Relaxed structures: amorphous Zn65W20Si15 oxide

A learned potential made each cell by melting and quenching, and DFT then relaxed it at 0 K.

A cell of the glass, with its volume free (O62Si6W8Zn26), relaxed in r2SCAN+rVV10:
102
Lattice="10.8699 0 0 0 10.8699 0 0 0 10.8699" pbc="T T T"
O 7.019 4.284 0.107
Si 1.183 8.064 0.099
Zn 0.236 4.801 0.424
O 7.428 6.933 0.415
Si 8.075 5.458 0.636
O 4.895 6.151 0.619
W 8.193 0.194 0.725
O 1.205 6.516 0.653
Zn 3.048 6.014 0.784
O 6.962 9.817 1.068
O 0.675 1.619 1.208
O 4.726 2.882 1.183
O 0.394 9.061 1.188
Zn 3.612 9.459 1.272
O 4.52 0.298 1.418
Zn 6.999 8.096 1.932
Zn 6.81 3.338 1.968
O 9.376 10.645 2.144
O 0.515 4.144 2.248
O 8.224 4.92 2.169
O 7.478 1.528 2.359
Zn 5.138 5.67 2.484
Si 0.749 2.527 2.553
O 3.165 5.266 2.695
Zn 5.875 0.485 2.831
O 8.824 8.128 2.837
W 10.43 8.876 2.855
Zn 3.779 3.369 2.98
O 2.238 2.197 3.134
Zn 1.402 5.687 3.245
O 0.529 7.456 3.242
O 3.365 9.392 3.175
Zn 3.005 0.426 3.321
O 6.083 7.083 3.329
O 5.622 3.999 3.382
Zn 9.389 4.081 3.482
O 10.386 2.282 3.58
O 6.21 9.628 3.633
Zn 8.887 1.106 3.713
Zn 4.638 8.239 4.05
O 4.73 1.44 4.157
O 9.426 5.826 4.411
Zn 7.664 6.622 4.387
O 10.805 9.844 4.384
Zn 6.105 2.857 4.829
O 8.168 3.19 4.822
O 7.994 0.062 5.105
Si 6.924 9.706 5.07
O 1.075 5.375 5.165
O 2.145 0.223 5.263
O 7.66 8.335 5.498
Zn 4.125 0.492 5.669
Si 10.43 5.734 5.684
O 4.318 6.873 5.686
O 1.931 8.32 5.672
O 6.789 5.643 5.996
Zn 2.305 6.509 6.124
W 1.133 9.819 6.09
O 5.624 9.973 6.091
O 4.722 3.902 6.294
O 9.84 4.432 6.496
O 6.78 2.24 6.594
O 10.483 7.031 6.603
W 8.504 3.161 6.716
W 5.177 5.598 6.72
Zn 8.756 0.112 6.878
Zn 8.931 8.102 6.893
O 9.573 1.806 7.116
O 10.273 9.799 7.051
O 4.268 0.667 7.556
Zn 5.158 2.472 7.616
O 3.045 5.457 7.576
O 1.889 10.122 7.682
O 2.189 2.79 7.83
W 5.605 10.152 8.134
O 7.321 10.59 8.116
O 7.929 3.819 8.294
O 5.482 8.414 8.4
O 5.595 5.75 8.483
Zn 2.243 0.966 8.557
O 0.562 5.38 8.597
O 8.413 7.518 8.579
W 2.009 4.364 8.681
Zn 9.977 6.594 9.073
Zn 10.573 9.882 9.121
Zn 6.768 7.219 9.424
O 0.482 0.736 9.511
O 5.225 2.824 9.452
O 0.326 8.139 9.605
O 5.119 10.695 9.772
Zn 7.841 2.853 9.919
O 0.676 3.315 10.08
O 3.03 4.57 10.149
Zn 5.172 4.722 10.215
O 3.087 1.396 10.264
O 9.025 10.225 10.291
Si 0.08 1.881 10.575
O 9.436 5.406 10.64
O 6.835 1.331 10.779
W 4.746 1.557 10.825
O 2.713 8.549 10.846
O 9.321 1.943 10.854

A cell of the glass, with its volume free (O62Si6W8Zn26), relaxed in r2SCAN+rVV10:
102
Lattice="10.9086 0 0 0 10.9086 0 0 0 10.9086" pbc="T T T"
O 5.826 2.559 0.014
W 9.087 8.478 0.04
O 2.916 3.334 0.284
Zn 5.052 6.441 0.396
O 4.788 8.351 0.384
Si 2.694 1.742 0.559
O 1.694 9.606 0.59
O 1.04 1.631 0.737
O 9.138 6.837 0.742
O 1.808 7.065 0.657
O 9.854 9.972 0.876
O 10.631 4.128 1.03
Zn 1.291 5.262 1.124
Zn 7.698 5.646 1.125
W 6.613 2.33 1.584
Si 1.657 8.329 1.647
O 7.707 8.856 1.61
O 7.833 3.625 1.666
O 7.382 0.665 1.78
O 3.42 1.055 1.812
O 5.987 6.222 2.193
Zn 4.825 8.461 2.309
O 2.654 5.171 2.505
O 0.31 8.088 2.574
Si 7.357 10.086 2.559
Zn 0.612 1.8 2.693
O 2.874 8.631 2.697
Zn 9.574 4.217 2.75
Zn 10.29 9.793 2.825
O 5.457 2.629 2.864
Zn 2.571 10.605 2.974
O 8.353 5.692 3.241
O 5.884 9.949 3.175
O 0.719 0.042 3.415
O 9.961 2.521 3.655
O 2.163 2.672 3.669
O 0.268 4.843 3.799
O 8.545 10.218 3.754
W 6.778 6.394 3.912
Zn 4.048 1.852 4.041
Zn 0.299 6.839 4.009
W 2.196 4.475 4.08
O 5.086 7.593 4.13
Zn 9.021 1.112 4.454
O 3.625 0.016 4.617
O 7.521 7.742 4.828
O 3.772 4.525 4.918
Zn 5.014 9.525 4.933
O 7.252 1.523 4.958
O 6.346 5.189 5.103
O 1.863 6.264 5.056
Zn 3.564 7.038 5.052
Zn 10.593 3.249 5.377
O 10.001 7.204 5.482
Zn 7.816 9.388 5.597
O 4.992 2.402 5.851
O 1.408 3.69 6.076
Zn 2.635 10.289 6.146
O 10.287 1.292 6.21
O 6.227 10.381 6.291
O 9.34 4.468 6.4
O 3.736 8.652 6.426
O 0.81 9.691 6.369
W 6.322 1.323 6.52
Zn 5.026 4.419 6.462
W 9.788 6.172 6.894
O 3.834 6.153 6.995
O 8.975 9.754 7.033
Zn 2.094 5.263 7.052
W 10.485 10.67 7.183
O 7.716 1.857 7.525
Zn 1.889 2.448 7.523
O 2.739 0.712 7.554
Si 3.944 7.631 7.731
O 0.454 6.2 7.765
O 8.462 6.835 7.832
Zn 8.092 3.682 7.865
O 6.325 4.477 7.924
O 5.248 1.324 8.209
O 5.455 7.7 8.329
O 3.068 3.776 8.364
Zn 6.751 6.331 8.611
Si 3.9 0.6 8.718
O 2.741 7.792 8.823
O 10.902 10.873 8.886
O 0.57 2.602 8.988
O 4.321 10.001 9.104
O 9.268 4.295 9.29
Zn 1.101 7.001 9.603
Zn 5.658 4.083 9.712
Zn 5.878 9.039 9.741
O 10.463 8.191 9.815
O 7.746 8.852 9.82
Si 2.834 4.326 9.875
O 3.131 1.109 10.047
O 1.349 5.002 10.009
O 4.089 5.302 10.127
W 10.391 3.256 10.248
Zn 3.156 9.009 10.346
O 6.68 5.65 10.429
O 9.378 1.909 10.658
Zn 0.317 0.011 10.789

A cell of the glass, with its volume free (O62Si6W8Zn26), relaxed in r2SCAN+rVV10:
102
Lattice="10.9123 0 0 0 10.9123 0 0 0 10.9123" pbc="T T T"
Zn 8.486 1.036 0.247
O 9.412 8.221 0.172
O 9.599 2.738 0.258
O 6.606 8.056 0.269
O 2.085 9.934 0.288
O 5.187 10.207 0.291
Zn 6.386 4.413 0.367
O 3.221 5.525 0.64
Zn 5.401 1.161 0.764
O 2.179 2.89 1.176
O 3.766 8.223 1.221
O 0.389 0.935 1.252
O 8.299 10.198 1.317
Zn 0.178 3.06 1.492
O 7.175 1.795 1.68
W 5.534 8.284 1.669
Zn 2.017 8.771 2.044
O 7.296 4.428 2.063
O 0.006 9.36 2.096
W 9.161 8.9 2.159
O 4.132 1.373 2.308
Si 2.942 2.451 2.538
Zn 3.372 6.049 2.455
O 5.348 6.667 2.461
O 9.749 6.957 2.452
O 0.128 4.632 2.645
O 1.561 6.961 2.551
O 7.515 7.888 2.799
O 5.604 9.671 2.929
O 9.572 2.426 3.019
W 7.851 2.83 3
Zn 7.95 5.987 3.041
Si 0.211 6.214 3.001
Zn 0.811 0.223 3.062
O 3.598 3.791 3.228
O 2.453 9.962 3.544
O 1.81 1.871 3.557
Zn 4.195 10.849 3.65
O 9.028 9.704 3.809
O 7.172 1.954 4.384
O 8.279 4.503 4.427
Zn 6.558 8.688 4.356
Zn 10.281 4.17 4.513
O 3.476 5.948 4.455
O 10.891 6.152 4.629
Si 3.913 4.412 4.722
O 0.08 10.716 4.859
O 5.447 4.124 5.104
Zn 1.873 9.913 5.389
O 4.465 0.826 5.452
Zn 1.799 2.142 5.475
Zn 3.735 7.383 5.646
O 5.13 8.591 5.608
Zn 5.758 2.212 5.674
W 9.466 9.993 5.663
O 0.153 3.061 5.807
O 2.948 3.71 5.845
O 7.766 9.218 5.795
Zn 7.163 4.447 6.082
Zn 0.501 7.122 6.12
O 2.09 8.243 6.32
O 2.231 0.548 6.555
O 10.295 8.76 6.638
O 9.062 0.533 6.659
Zn 6.268 9.212 7.026
Zn 10.119 2.282 7.082
O 6.776 2.804 7.224
O 4.109 6.08 7.243
W 3.987 0.528 7.333
Zn 2.53 4.715 7.388
O 6.894 5.929 7.355
O 5.823 0.089 7.527
O 0.877 5.842 7.56
Zn 7.643 1.072 7.97
O 4.055 2.039 8.207
Zn 2.173 8.519 8.219
W 5.507 6.475 8.332
O 3.462 10.054 8.44
O 5.751 8.242 8.622
O 9.242 2.218 8.652
O 9.847 7.081 8.706
O 8.17 9.351 8.722
Si 0.041 5.891 8.951
Zn 6.09 2.758 9.083
O 0.595 9.294 9.147
O 10.207 4.532 9.296
O 2.714 4.689 9.272
W 9.703 8.788 9.439
O 1.392 1.313 9.548
O 3.237 7.409 9.484
O 7.051 0.894 9.837
Si 9.14 3.403 9.764
O 7.63 3.934 9.845
O 5.512 5.576 9.845
Zn 6.653 9.837 10.008
Si 2.586 6.067 10.189
O 0.959 6.368 10.21
O 9.855 10.688 10.161
Zn 3.747 9.288 10.324
W 0.759 0.107 10.598
Zn 3.346 3.547 10.716
O 5.141 2.923 10.787

A cell of the glass, with its volume free (O62Si6W8Zn26), relaxed in r2SCAN+rVV10:
102
Lattice="10.826 0 0 0 10.826 0 0 0 10.826" pbc="T T T"
Si 7.8 3.585 0.125
Zn 0.385 5.043 0.34
O 2.143 2.123 0.434
O 6.259 3.89 0.561
W 10.63 9.384 0.56
O 8.294 10.095 0.697
O 3.465 7.603 0.952
O 10.789 0.346 1.142
Zn 4.816 1.139 1.201
Zn 9.671 1.875 1.159
O 2.122 5.249 1.291
Zn 5.805 7.139 1.307
O 8.626 4.007 1.492
O 10.229 6.047 1.653
O 6.042 9.054 1.713
O 3.429 10.765 1.671
O 4.312 2.893 1.947
Zn 1.743 0.688 1.976
Si 5.429 4.065 1.974
O 4.901 5.578 2.025
Si 7.274 10.11 1.971
Zn 2.501 3.511 2.079
O 0.13 8.549 2.088
O 7.505 6.481 2.165
Zn 4.061 9.149 2.22
O 6.483 0.705 2.385
W 8.884 5.513 2.638
O 0.823 2.709 2.819
Zn 3.154 6.163 2.758
O 9.15 1.865 3.093
O 6.348 3.804 3.292
O 8.085 9.852 3.357
Zn 7.279 2.135 3.606
O 4.126 7.734 3.579
Zn 0.388 7.645 3.723
O 1.826 0.613 3.984
O 9.223 4.23 4.047
O 3.145 4.354 4.001
W 10.417 2.753 4.148
O 1.65 6.352 4.138
O 9.374 6.76 4.075
Zn 6.33 10.415 4.408
Zn 8.34 8.369 4.455
O 6.388 8.395 4.741
O 4.433 10.475 4.714
Zn 4.976 3.633 4.858
Si 2.016 5.003 4.978
O 0.697 4.03 5.173
O 0.298 8.911 5.209
W 3.047 0.655 5.285
O 5.142 5.702 5.306
W 4.886 7.489 5.26
O 6.531 2.269 5.445
O 10.306 1.659 5.522
O 3.637 2.315 5.561
Zn 9.248 5.969 5.93
O 3.483 8.126 6.143
O 7.207 10.689 6.105
O 8.73 8.006 6.402
O 2.425 5.287 6.538
Si 6.783 1.307 6.743
O 8.04 4.816 6.657
O 2.27 0.076 6.755
W 10.566 8.546 6.848
Zn 6.406 5.67 6.995
O 10.785 6.548 6.963
O 5.856 7.592 7.137
Zn 7.259 9.057 7.169
Zn 0.639 4.651 7.417
Zn 2.439 7.048 7.371
Zn 10.054 1.231 7.456
O 9.94 10.098 7.495
O 5.395 1.122 7.578
O 7.97 1.707 7.823
O 1.248 8.514 7.893
O 10.503 3.079 8.054
Zn 8.593 3.645 8.055
O 5.521 4.392 8.077
Zn 3.842 3.76 8.47
Zn 2.047 10.113 8.684
Si 4.52 0.834 8.934
O 3.276 1.898 8.879
O 1.912 3.962 8.884
Zn 5.155 8.491 8.905
O 0.75 0.859 9.038
O 3.496 7.324 9.015
O 6.956 9.649 8.973
O 3.972 10.125 8.957
Zn 7.358 0.586 9.709
W 1.279 2.454 9.711
O 8.025 4.553 9.699
Zn 6.034 5.347 9.669
O 1.185 6.337 9.958
O 5.495 1.12 10.208
O 4.01 5.025 10.244
O 6.24 7.198 10.217
Zn 7.761 8.414 10.236
O 9.661 8.32 10.281
W 2.909 6.423 10.508
O 1.331 9.364 10.539
O 10.735 3.221 10.742
O 8.174 2.028 10.751

A cell of the glass, with its volume free (O62Si6W8Zn26), relaxed in r2SCAN+rVV10:
102
Lattice="10.854 0 0 0 10.854 0 0 0 10.854" pbc="T T T"
O 8.698 8.249 0.079
Zn 2.269 6.9 0.239
O 5.854 4.014 0.253
O 8.568 5.339 0.417
Zn 5.113 5.849 0.473
Zn 10.441 4.545 0.594
Si 4.954 8.899 0.585
Zn 1.862 9.805 0.572
O 6.369 1.192 0.673
O 3.053 2.028 0.719
O 3.392 8.473 0.716
O 5.91 7.602 0.753
O 0.303 8.647 0.818
O 9.158 2.658 0.955
Zn 9.669 9.88 0.994
Zn 4.451 3.214 1.419
Zn 7.472 3.902 1.417
Zn 7.879 7.039 1.402
O 5.16 9.957 1.83
O 3.961 5.046 1.907
Si 5.905 0.535 2.056
O 1.845 6.659 2.107
O 6.709 5.719 2.398
O 2.083 10.335 2.425
Zn 3.027 1.123 2.459
O 10.801 4.755 2.547
Zn 0.145 7.532 2.581
O 9.667 10.831 2.611
Zn 8.765 1.701 2.709
O 4.871 1.618 2.81
Si 3 5.847 2.936
O 9.089 7.774 2.926
O 1.455 2.191 3.025
O 7.091 0.284 3.163
O 7.359 3.061 3.233
Zn 2.869 8.71 3.222
Zn 0.558 0.191 3.344
Zn 8.247 9.583 3.57
O 3.79 7.042 3.731
W 0.696 3.638 3.756
O 2.28 4.745 3.881
O 9.928 2.709 4.012
W 6.845 6.322 4.086
O 6.728 8.099 4.091
O 1.105 8.286 4.219
Zn 6.399 1.829 4.442
O 8.443 5.636 4.667
O 3.636 9.769 4.697
Zn 8.495 3.716 4.789
O 5.602 5.575 5.072
Zn 9.247 7.511 5.098
O 0.474 0.584 5.202
O 9.324 9.517 5.24
O 3.034 1.595 5.532
O 0.748 3.745 5.619
Zn 4.248 7 5.661
O 5.68 0.616 5.778
Si 1.104 7.885 5.788
W 3.978 0.142 5.909
O 7.5 2.518 6.047
O 10.772 6.797 6.025
Si 10.405 10.414 6.044
Zn 1.249 2.011 6.38
O 2.456 7.328 6.459
O 7.805 7.391 6.542
O 0.702 9.298 6.625
O 5.215 8.417 6.801
Zn 10.832 5.076 6.91
O 9.8 0.465 7.229
O 9.284 4.018 7.156
O 4.269 5.795 7.354
O 3.452 10.433 7.551
W 6.704 8.089 7.718
W 8.009 2.857 7.778
O 1.501 5.167 8.068
O 1.382 2.047 8.267
W 2.883 6.236 8.343
O 6.929 4.164 8.424
Zn 1.751 9.614 8.363
O 7.473 9.582 8.424
O 6.85 1.597 8.621
Zn 9.25 10.318 8.673
O 9.314 6.63 8.794
O 6.429 6.876 8.996
O 2.338 7.877 9.004
O 10.702 9.042 9.076
O 3.808 2.171 9.172
O 9.28 2.487 9.193
Zn 4.102 0.239 9.326
Zn 5.5 2.964 9.529
Zn 7.772 5.542 9.524
O 2.223 10.848 9.883
Zn 6.843 0.138 9.953
W 1.919 2.094 9.991
O 3.529 5.758 10.014
W 10.156 7.604 10.029
O 5.264 9.746 10.055
O 8.843 0.229 10.472
O 1.137 3.618 10.502
Si 9.606 1.71 10.572
O 0.401 6.284 10.638
O 0.296 1.237 10.761

A cell of the glass, with its volume free (O62Si6W8Zn26), relaxed in r2SCAN+rVV10:
102
Lattice="11.0085 0 0 0 11.0085 0 0 0 11.0085" pbc="T T T"
O 1.936 9.602 0.03
O 10.033 1.532 0.138
O 10.198 6.688 0.105
W 5.575 8.825 0.175
O 6.712 10.632 0.527
O 2.493 6.402 0.583
O 3.453 0.958 0.757
Zn 8.526 2.35 0.822
O 9.425 4.265 0.834
O 6.991 7.86 0.759
Zn 0.603 2.199 0.923
Zn 6.92 5.85 0.882
O 3.168 3.704 1.112
Zn 0.734 6.91 1.301
O 9.307 9.29 1.363
O 4.529 9.19 1.551
Zn 2.879 10.226 1.636
W 3.477 5.319 1.666
O 5.283 5.436 1.932
Zn 7.141 0.088 2.279
O 1.022 8.549 2.278
Si 9.428 4.99 2.367
O 8.075 5.806 2.408
O 7.755 1.898 2.55
Zn 3.23 1.992 2.505
O 10.935 0.223 2.578
O 1.194 2.616 2.647
O 10.9 5.656 2.607
W 10.549 9.51 2.614
O 2.894 0.146 3.341
O 9.471 3.664 3.315
O 2.725 5.458 3.256
Zn 1.122 4.342 3.42
Zn 5.591 4.268 3.632
O 4.339 2.856 3.794
O 7.133 10.08 3.803
Zn 10.938 1.708 3.868
Si 8.29 2.672 3.913
O 9.938 9.039 4.208
O 7.129 3.518 4.606
O 4.401 7.963 4.827
Si 2.416 0.004 4.884
O 9.214 1.727 4.86
O 5.618 5.612 5.032
O 1.087 0.932 5.172
O 1.866 9.505 5.159
O 1.051 3.96 5.365
O 7.255 8.118 5.428
O 6.341 0.98 5.517
Zn 4.668 2.108 5.539
O 9.83 5.581 5.519
W 6.972 10.346 5.592
O 1.524 6.843 5.687
Zn 0.21 8.833 5.709
W 5.667 7.204 5.831
O 3.513 0.536 5.981
Zn 8.696 7.03 6.092
Zn 2.952 8.145 6.109
W 0.472 5.478 6.168
Zn 6.762 4.156 6.486
Zn 1.243 2.026 6.639
O 5.639 9.581 6.572
O 8.514 10.561 6.556
Zn 8.987 1.726 6.846
O 10.153 7.974 6.934
O 7.226 6.024 7.023
O 4.851 3.399 7.085
O 4.786 7.035 7.398
O 7.778 2.957 7.571
Zn 4.301 10.634 7.66
O 2.291 3.041 7.774
O 2.892 9.129 7.77
O 10.683 1.935 7.856
O 0.59 5.19 7.905
Zn 9.261 9.311 8.024
O 5.919 0.825 8.266
Si 3.769 3.44 8.297
Zn 7.966 6.387 8.758
O 0.162 10.088 8.811
Zn 0.672 3.258 8.963
O 3.596 4.929 8.986
Zn 5.12 6.129 9.072
O 3.008 0.049 9.21
O 8.459 0.008 9.194
O 8.241 8.197 9.194
Zn 7.502 3.713 9.254
O 9.182 4.907 9.313
O 1.431 7.61 9.294
W 1.777 9.36 9.266
Zn 10.439 0.818 9.464
Zn 1.964 5.796 9.549
O 4.071 2.41 9.554
O 5.578 9.883 9.629
W 6.821 0.456 9.728
O 6.633 5.337 10.026
Si 3.034 1.341 10.241
O 1.495 1.886 10.25
O 0.619 4.562 10.439
O 4.664 7.529 10.373
O 7.087 2.135 10.481
Si 10.116 5.143 10.584
Zn 8.847 8.134 10.949
